Relaxed structures from a DFT study of an O vacancy holding one H in amorphous In-Ga-Zn oxide (In:Ga:Zn = 3:1:2)

They can include metastable forms and reference structures, such as a clean host or a free molecule. Learned potentials proposed many of the starting structures, and made any amorphous part.

A periodic cell (Ga12HIn36O95Zn24, charge +1), relaxed in HSE06:
168
Lattice="12.9333 0 0 0 12.9333 0 0 0 12.9333" pbc="T T T"
In 5.992 12.355 0.027
O 4.981 3.087 0.085
O 7.184 6.723 0.101
Ga 1.01 4.83 0.201
O 7.953 4.084 0.332
O 7.075 10.592 0.329
O 7.61 0.697 0.692
Zn 3.25 2.44 0.816
In 6.095 4.803 0.825
O 10.309 2.977 0.931
O 10.578 12.688 1.007
O 12.202 5.083 1.059
O 4.402 5.804 1.094
O 1.752 6.425 1.117
Zn 11.19 6.74 1.14
In 8.841 11.559 1.117
Zn 8.486 7.739 1.199
In 1.254 8.487 1.326
O 12.1 8.514 1.332
Zn 5.867 9.22 1.341
Ga 12.732 11.704 1.317
O 0.09 0.596 1.398
O 1.916 3.73 1.491
O 9.593 9.59 1.551
In 3.492 11.79 1.915
O 1.55 11.037 1.983
O 5.473 12.516 2.123
O 3 0.94 2.22
In 10.913 1.42 2.214
In 8.919 4.288 2.206
O 9.551 6.377 2.179
Ga 7.298 1.062 2.519
In 3.063 5.29 2.585
O 7.119 8.365 2.58
Ga 11.074 9.405 2.634
O 4.66 10.035 2.749
O 8.742 2.223 2.832
O 6.87 4.902 2.86
O 12.052 10.913 2.889
O 7.997 12.236 3.025
In 12.51 4.564 3.128
In 1.15 1.249 3.166
O 12.477 2.51 3.28
O 1.589 8.61 3.374
O 6.027 1.865 3.545
Zn 4.126 1.781 3.603
O 10.44 4.353 3.74
O 12.095 6.626 3.684
In 6.117 11.284 3.72
O 4.02 3.803 3.84
O 4.179 6.763 3.76
In 6.341 6.789 3.795
O 1.412 5.237 4.009
Zn 8.384 8.922 3.997
In 0.96 10.703 4.083
O 10.528 0.641 4.153
In 3.62 8.747 4.165
O 10.355 8.87 4.22
In 10.141 6.441 4.295
Zn 9.632 2.684 4.553
In 6.167 3.674 4.605
O 0.556 12.749 4.718
O 2.465 1.74 4.819
O 8.234 7.092 4.828
In 0.701 7.243 4.902
O 2.97 10.616 4.875
In 9.01 12.248 4.884
O 7.645 10.425 5
In 2.319 3.8 5.241
O 5.495 8.368 5.329
O 5.237 12.255 5.381
O 8.146 3.792 5.475
O 6.084 5.566 5.618
O 8.027 0.903 5.666
O 0.13 9.586 5.667
In 11.75 0.657 5.825
Zn 11.136 9.814 5.768
O 2.48 7.583 5.931
In 4.335 6.579 6.139
Zn 1.768 0.567 6.22
O 10.633 2.488 6.316
O 0.55 3.541 6.344
Ga 3.983 11.253 6.271
O 10.526 11.734 6.264
O 5.575 2.633 6.434
O 10.237 5.826 6.388
In 8.032 5.694 6.553
In 6.247 0.692 6.675
O 3.407 4.745 6.695
In 6.815 9.18 6.721
In 11.699 4.37 6.871
O 12.769 6.598 6.875
In 8.666 2.539 7.1
O 2.407 11.83 7.177
O 10.465 9.144 7.438
Zn 0.713 10.144 7.408
O 0.142 0.867 7.461
O 4.88 10.189 7.482
Ga 4.391 3.444 7.568
Zn 11.034 7.318 7.579
O 3.051 2.04 7.668
Zn 1.539 7.088 7.698
O 7.691 7.483 7.674
Zn 1.134 2.639 7.934
O 7.694 10.647 7.952
O 4.466 7.379 8.096
H 2.495 12.019 8.125
In 9.788 10.917 8.184
O 5.069 12.871 8.24
O 7.669 1.22 8.26
O 8.442 4.309 8.267
O 1.675 8.854 8.59
O 5.258 4.619 8.709
O 11.481 3.77 8.863
In 3.695 9.146 8.916
O 12.832 10.984 8.897
Zn 12.34 12.801 9.041
Ga 3.737 0.987 9.065
O 2.279 5.981 9.108
Ga 4.146 5.976 9.234
In 6.054 11.24 9.15
O 10.173 6.746 9.3
Ga 8.406 7.353 9.366
O 10.261 12.441 9.441
Zn 9.955 4.723 9.502
Zn 6.972 4.256 9.615
O 1.19 3.353 9.711
O 4.264 2.561 10.011
In 8.293 0.79 10.102
Zn 12.295 2.693 10.245
Ga 1.204 5.149 10.297
O 5.176 9.665 10.274
O 7.514 6.029 10.362
In 0.736 9.776 10.436
O 7.875 8.683 10.527
O 2.598 10.65 10.473
O 7.239 12.011 10.665
O 12.496 0.791 10.819
O 7.169 2.667 10.813
O 4.53 6.616 10.887
O 12.025 8.723 10.873
Zn 2.644 2.963 11.002
Zn 11.334 6.87 10.956
In 3.114 12.659 11.208
Ga 5.482 2.309 11.42
O 12.887 5.817 11.386
In 6.227 7.709 11.391
Zn 7.958 10.362 11.375
O 5.12 0.531 11.54
O 9.664 1.365 11.466
O 10.166 4.762 11.465
In 10.892 12.615 11.693
O 2.368 4.813 11.778
Zn 3.723 9.779 11.933
O 9.657 10.943 12.042
Zn 8.58 5.711 12.07
O 2.361 1.462 12.237
O 12.813 3.21 12.189
O 2.103 8.616 12.39
O 10.114 7.42 12.539
In 10.974 9.391 12.506
O 12.414 11.093 12.543
Zn 0.471 1.393 12.579
In 3.329 6.799 12.572
Zn 8.56 2.301 12.736
Ga 11.254 3.997 12.701
O 4.87 8.472 12.842
O 3.901 11.515 12.839

A periodic cell (Ga12HIn36O95Zn24, charge +1), relaxed in r2SCAN:
168
Lattice="12.9333 0 0 0 12.9333 0 0 0 12.9333" pbc="T T T"
O 5.01 8.579 0.03
O 12.86 10.531 0.026
O 7.371 6.677 0.135
O 4.233 11.488 0.139
In 6.253 12.419 0.179
O 7.889 3.881 0.339
O 7.216 10.557 0.327
Ga 1.282 4.816 0.457
Zn 3.459 2.462 0.717
In 6.144 4.832 0.762
O 12.36 4.84 0.828
O 10.32 2.906 0.916
Zn 11.331 6.538 0.906
O 10.773 12.565 0.868
O 7.942 0.531 1.031
O 1.876 6.434 1.137
In 9.049 11.346 1.131
O 4.573 5.955 1.243
Zn 8.494 7.721 1.348
O 12.261 8.203 1.334
In 1.249 9.102 1.264
O 0.118 0.583 1.424
O 9.812 9.291 1.351
Zn 5.975 9.4 1.448
Ga 12.503 11.753 1.357
O 2.141 3.665 1.623
O 9.709 6.336 2.015
In 8.942 4.288 2.145
O 1.808 11.133 2.102
In 3.76 11.886 2.141
O 3.205 1.023 2.185
In 10.959 1.408 2.206
O 5.83 12.612 2.375
O 7.176 8.42 2.632
Ga 11.219 9.109 2.577
In 3.18 5.433 2.689
Ga 7.303 1.095 2.794
O 12.164 10.671 2.843
O 8.866 2.22 2.942
O 6.991 5.034 2.862
In 1.287 1.375 3.015
O 4.835 10.168 2.95
O 8.423 11.118 3.064
O 6.005 2.307 3.191
In 12.536 4.608 3.202
O 12.53 2.549 3.268
O 1.69 8.698 3.363
Zn 4.164 2.037 3.588
O 10.457 4.431 3.686
O 12.143 6.651 3.72
O 10.821 0.194 3.849
In 6.381 6.881 3.835
O 4.228 6.893 3.855
O 4.091 4.002 3.981
O 1.464 5.34 4.013
Zn 8.433 9.126 4.006
In 6.367 11.35 3.987
In 1.048 10.745 4.089
O 10.399 8.819 4.181
In 10.161 6.495 4.258
In 3.68 8.889 4.264
O 7.563 0.379 4.632
Zn 9.671 2.866 4.577
In 6.284 3.811 4.605
O 0.737 12.792 4.569
In 9.244 12.102 4.704
O 2.497 1.894 4.754
O 8.283 7.154 4.831
In 0.782 7.381 4.868
O 2.944 10.676 5.129
In 2.364 3.939 5.298
O 5.507 8.451 5.433
O 7.74 10.399 5.353
O 5.259 12.327 5.523
In 11.897 0.58 5.619
O 8.243 3.781 5.617
O 6.142 5.631 5.686
O 0.152 9.624 5.66
Zn 11.17 9.861 5.66
Zn 1.957 0.495 6.033
O 10.604 2.114 6.028
O 2.516 7.686 6.037
In 4.396 6.704 6.205
O 10.617 11.767 6.243
O 5.656 2.668 6.363
O 0.567 3.825 6.393
O 10.306 5.907 6.394
Ga 4.002 11.38 6.437
In 6.517 0.776 6.518
In 8.096 5.772 6.563
O 3.498 4.89 6.742
In 6.829 9.238 6.843
O 12.794 6.943 6.87
O 0.357 0.843 7.216
In 12.061 4.972 7.268
O 10.373 9.254 7.291
In 9.226 2.855 7.37
Ga 4.514 3.566 7.478
Zn 10.866 7.487 7.477
Zn 0.547 10.047 7.475
O 2.913 12.475 7.452
O 3.158 2.29 7.623
O 4.887 10.25 7.61
Zn 1.177 2.553 7.689
O 7.613 7.508 7.698
O 8.131 1.158 7.805
Zn 1.553 7.266 7.799
In 9.773 10.991 8.117
O 4.592 7.314 8.248
O 7.674 10.62 8.194
O 5.543 0.172 8.41
O 8.355 4.512 8.351
Ga 3.822 0.813 8.482
O 10.95 3.621 8.467
O 1.694 9.053 8.677
O 12.607 11.102 8.757
Zn 12.527 0.029 8.885
In 3.696 9.082 8.909
H 11.401 1.185 9.14
O 5.015 4.361 9.082
O 2.284 6.033 9.133
O 10.028 6.929 9.199
In 6.004 11.209 9.268
Ga 4.11 5.949 9.398
Ga 8.273 7.45 9.389
O 0.958 3.221 9.473
Zn 9.98 4.95 9.538
O 12.387 5.727 9.493
O 9.684 12.331 9.579
Zn 6.93 4.352 9.66
Zn 11.97 2.577 9.781
In 8.015 0.793 9.873
Ga 1.033 5.049 10.003
O 3.723 1.538 10.218
O 6.813 2.524 10.392
O 7.465 6.095 10.434
O 5.007 9.697 10.371
Zn 11.554 7.187 10.461
O 7.783 8.767 10.576
In 0.581 10.553 10.681
O 2.56 11.221 10.727
O 12.213 8.951 10.761
Zn 2.164 2.731 10.913
O 6.968 12.141 10.912
O 4.499 6.616 11.054
O 12.698 12.656 11.061
Ga 5.251 2.359 11.278
Zn 8.014 10.478 11.347
O 9.372 1.356 11.369
O 10.103 4.572 11.421
In 10.639 12.656 11.448
In 6.258 7.699 11.525
O 1.782 4.622 11.638
O 12.338 2.605 11.675
In 3.29 12.856 11.724
Zn 8.808 5.853 12.036
Zn 3.8 9.927 11.968
O 9.79 10.818 12.015
O 10.482 7.185 12.175
O 2.147 1.515 12.4
O 5.015 0.973 12.457
Zn 0.271 1.052 12.451
O 4.715 3.582 12.548
Ga 11.263 3.75 12.548
O 2.284 8.776 12.457
In 11.113 9.216 12.498
In 3.456 7.057 12.805
Zn 8.608 2.128 12.914

A periodic cell (Ga12HIn36O95Zn24, charge +1), relaxed in HSE06:
168
Lattice="12.9333 0 0 0 12.9333 0 0 0 12.9333" pbc="T T T"
O 5.043 8.578 0.007
O 7.39 6.652 0.135
O 12.847 10.546 0.068
O 4.243 11.493 0.158
In 6.252 12.416 0.192
O 7.22 10.571 0.337
O 7.887 3.858 0.37
Ga 1.293 4.821 0.447
Zn 3.434 2.466 0.716
In 6.153 4.809 0.772
O 12.371 4.849 0.83
O 10.329 2.907 0.921
Zn 11.351 6.556 0.919
O 10.738 12.571 0.893
O 7.923 0.526 1.047
O 1.906 6.422 1.12
In 9.039 11.341 1.138
O 4.586 5.937 1.217
In 1.247 9.148 1.291
O 0.101 0.572 1.441
Zn 8.506 7.702 1.361
O 12.274 8.221 1.361
O 9.824 9.298 1.362
Ga 12.439 11.766 1.377
Zn 5.976 9.397 1.453
O 2.151 3.68 1.609
O 9.721 6.319 2.014
O 1.844 11.126 2.149
O 3.192 1.013 2.2
In 10.961 1.422 2.214
In 8.944 4.282 2.15
In 3.774 11.881 2.152
O 5.826 12.609 2.389
O 7.184 8.404 2.629
Ga 11.223 9.123 2.593
In 3.193 5.433 2.668
Ga 7.301 1.099 2.803
O 8.871 2.217 2.943
O 6.995 5.025 2.865
O 12.175 10.676 2.863
In 1.276 1.342 3.032
O 4.852 10.166 2.965
O 8.426 11.121 3.069
O 6.006 2.3 3.221
O 12.545 2.554 3.247
In 12.537 4.602 3.19
O 1.689 8.695 3.374
Zn 4.153 2.043 3.586
O 10.46 4.427 3.682
O 12.143 6.627 3.731
O 10.83 0.209 3.849
O 4.246 6.898 3.817
In 6.388 6.871 3.827
O 4.086 4.006 3.964
O 1.465 5.332 3.979
Zn 8.435 9.116 4.01
In 6.372 11.355 3.994
In 1.066 10.745 4.109
O 10.405 8.817 4.191
In 10.168 6.484 4.255
In 3.683 8.877 4.258
O 7.569 0.375 4.638
Zn 9.661 2.876 4.585
In 6.279 3.813 4.607
O 0.729 12.788 4.582
In 9.249 12.121 4.676
O 2.476 1.909 4.753
O 8.293 7.129 4.813
In 0.788 7.365 4.85
O 2.964 10.661 5.129
In 2.352 3.949 5.268
O 7.722 10.381 5.344
O 5.498 8.423 5.429
O 5.274 12.332 5.526
In 11.884 0.579 5.624
O 8.235 3.783 5.626
O 6.149 5.63 5.672
O 0.166 9.648 5.67
Zn 11.188 9.866 5.669
Zn 1.946 0.51 6.041
O 10.569 2.083 6.033
O 2.526 7.646 5.993
In 4.399 6.685 6.185
O 10.581 11.775 6.228
O 5.649 2.665 6.356
O 0.57 3.858 6.388
O 10.304 5.916 6.394
Ga 4.01 11.388 6.428
In 6.514 0.787 6.518
In 8.097 5.772 6.553
O 3.504 4.874 6.7
O 12.796 6.937 6.844
In 6.803 9.227 6.825
O 0.34 0.873 7.201
In 12.059 4.988 7.261
O 10.457 9.294 7.342
In 9.221 2.86 7.372
O 2.924 12.484 7.439
Ga 4.504 3.564 7.465
Zn 10.849 7.496 7.474
Zn 0.577 10.038 7.497
O 3.156 2.289 7.634
O 4.894 10.246 7.585
Zn 1.177 2.583 7.677
O 7.636 7.519 7.676
O 8.109 1.183 7.817
Zn 1.567 7.231 7.767
In 9.7 11.004 8.071
O 4.592 7.292 8.225
O 7.643 10.601 8.175
O 8.362 4.521 8.339
O 5.534 0.164 8.397
Ga 3.821 0.814 8.484
O 10.951 3.635 8.451
O 1.739 8.999 8.627
O 12.715 11.131 8.79
Zn 12.533 0.038 8.866
In 3.718 9.062 8.868
O 5.018 4.371 9.055
O 2.291 5.988 9.107
H 11.387 1.173 9.17
O 10.021 6.95 9.212
In 5.994 11.213 9.256
Ga 4.109 5.946 9.394
Ga 8.259 7.453 9.38
O 0.94 3.219 9.469
Zn 9.99 4.967 9.53
O 12.393 5.752 9.486
Zn 6.93 4.342 9.637
O 9.661 12.316 9.553
Zn 11.956 2.591 9.789
In 7.998 0.786 9.872
Ga 1.026 5.046 9.992
O 3.719 1.529 10.222
O 4.947 9.756 10.337
O 6.799 2.515 10.379
O 7.472 6.089 10.426
Zn 11.564 7.225 10.455
O 7.727 8.76 10.56
In 0.552 10.615 10.732
O 12.24 8.978 10.804
O 2.517 11.25 10.795
Zn 2.151 2.725 10.907
O 6.968 12.126 10.892
O 4.485 6.635 11.044
O 12.644 12.661 11.107
Ga 5.25 2.344 11.277
O 9.344 1.327 11.37
O 10.12 4.58 11.42
Zn 8 10.46 11.358
In 10.6 12.638 11.423
In 6.271 7.645 11.542
O 1.762 4.613 11.626
O 12.332 2.615 11.684
In 3.294 12.862 11.749
Zn 8.837 5.871 12.025
Zn 3.798 9.941 11.966
O 9.784 10.809 12.024
O 10.502 7.204 12.185
O 5.031 0.945 12.431
O 2.139 1.508 12.397
Zn 0.255 1.06 12.468
O 2.313 8.791 12.529
In 11.122 9.225 12.519
O 4.734 3.551 12.561
Ga 11.268 3.76 12.558
In 3.477 7.08 12.818
Zn 8.618 2.11 12.932
